Relaxed surfaces of Nb2S3 (P21/m)

Miller indices refer to the conventional cell with roughly a = 6.3 Å, b = 3.3 Å, c = 8.9 Å, beta = 102.9°. A slab's termination, or an adsorbate's site, needn't be the most stable one. Unless it was free, the lattice is the bulk crystal's, which may come from another functional.

A (001) slab (4 Nb and 6 S atoms), relaxed in r2SCAN:
10
Lattice="3.3699 0 0 0 6.227 0 0 0 23.2236" pbc="T T F"
S 2.138 2.457 7.082
Nb 0.453 2.476 8.746
S 0.453 4.606 9.877
S 2.138 1.475 10.332
Nb 2.138 5.271 11.544
Nb 0.453 3.047 11.811
S 0.453 0.616 13.023
S 2.138 3.712 13.478
Nb 2.138 5.842 14.609
S 0.453 5.86 16.273

A (001) slab with H added as an adsorbate (1 H, 8 Nb and 12 S atoms), relaxed in r2SCAN with the first 10 atoms held:
21
Lattice="-6.7398 0 0 -3.3699 -6.227 0 0 0 23.2236" pbc="T T F"
S -7.972 -3.77 5.832
S -4.602 -3.77 5.832
Nb -6.287 -3.751 7.496
Nb -2.917 -3.751 7.496
S -6.287 -1.621 8.627
S -2.917 -1.621 8.627
S -7.972 -4.752 9.082
S -4.602 -4.752 9.082
Nb -4.602 -0.956 10.294
Nb -1.232 -0.956 10.294
Nb -6.289 -3.194 10.546
Nb -2.916 -3.209 10.555
S -6.287 -5.637 11.644
S -9.657 -5.688 11.836
S -7.984 -2.527 12.194
S -4.59 -2.527 12.192
Nb -4.453 -0.317 13.469
Nb -1.381 -0.317 13.469
H -2.917 -1.398 13.672
S -6.287 -5.296 14.783
S -6.287 -0.765 14.891

A (001) slab with H added as an adsorbate (1 H, 8 Nb and 12 S atoms), relaxed in r2SCAN with the first 10 atoms held:
21
Lattice="-6.7398 0 0 -3.3699 -6.227 0 0 0 23.2236" pbc="T T F"
S -7.972 -3.77 5.832
S -4.602 -3.77 5.832
Nb -6.287 -3.751 7.496
Nb -2.917 -3.751 7.496
S -6.287 -1.621 8.627
S -2.917 -1.621 8.627
S -7.972 -4.752 9.082
S -4.602 -4.752 9.082
Nb -4.602 -0.956 10.294
Nb -1.232 -0.956 10.294
Nb -6.264 -3.206 10.54
Nb -2.94 -3.206 10.54
S -9.676 -5.675 11.743
S -6.269 -5.675 11.743
S -4.602 -2.55 12.195
S -7.972 -2.548 12.193
Nb -1.232 -0.453 13.357
Nb -4.602 -0.256 13.517
H -7.971 -4.744 13.793
S -6.316 -0.682 15.044
S -2.889 -0.682 15.044

A (001) slab (8 Nb and 12 S atoms), relaxed in r2SCAN with the first 10 atoms held:
20
Lattice="-6.7398 0 0 -3.3699 -6.227 0 0 0 23.2236" pbc="T T F"
S -7.972 -3.77 5.832
S -4.602 -3.77 5.832
Nb -6.287 -3.751 7.496
Nb -2.917 -3.751 7.496
S -6.287 -1.621 8.627
S -2.917 -1.621 8.627
S -7.972 -4.752 9.082
S -4.602 -4.752 9.082
Nb -4.602 -0.956 10.294
Nb -1.232 -0.956 10.294
Nb -2.918 -3.206 10.54
Nb -6.287 -3.177 10.577
S -6.287 -5.653 11.656
S -9.657 -5.592 11.882
S -8.028 -2.513 12.211
S -4.546 -2.513 12.212
Nb -4.508 -0.344 13.393
Nb -1.326 -0.343 13.393
S -6.287 -5.659 14.878
S -6.287 -0.893 14.87
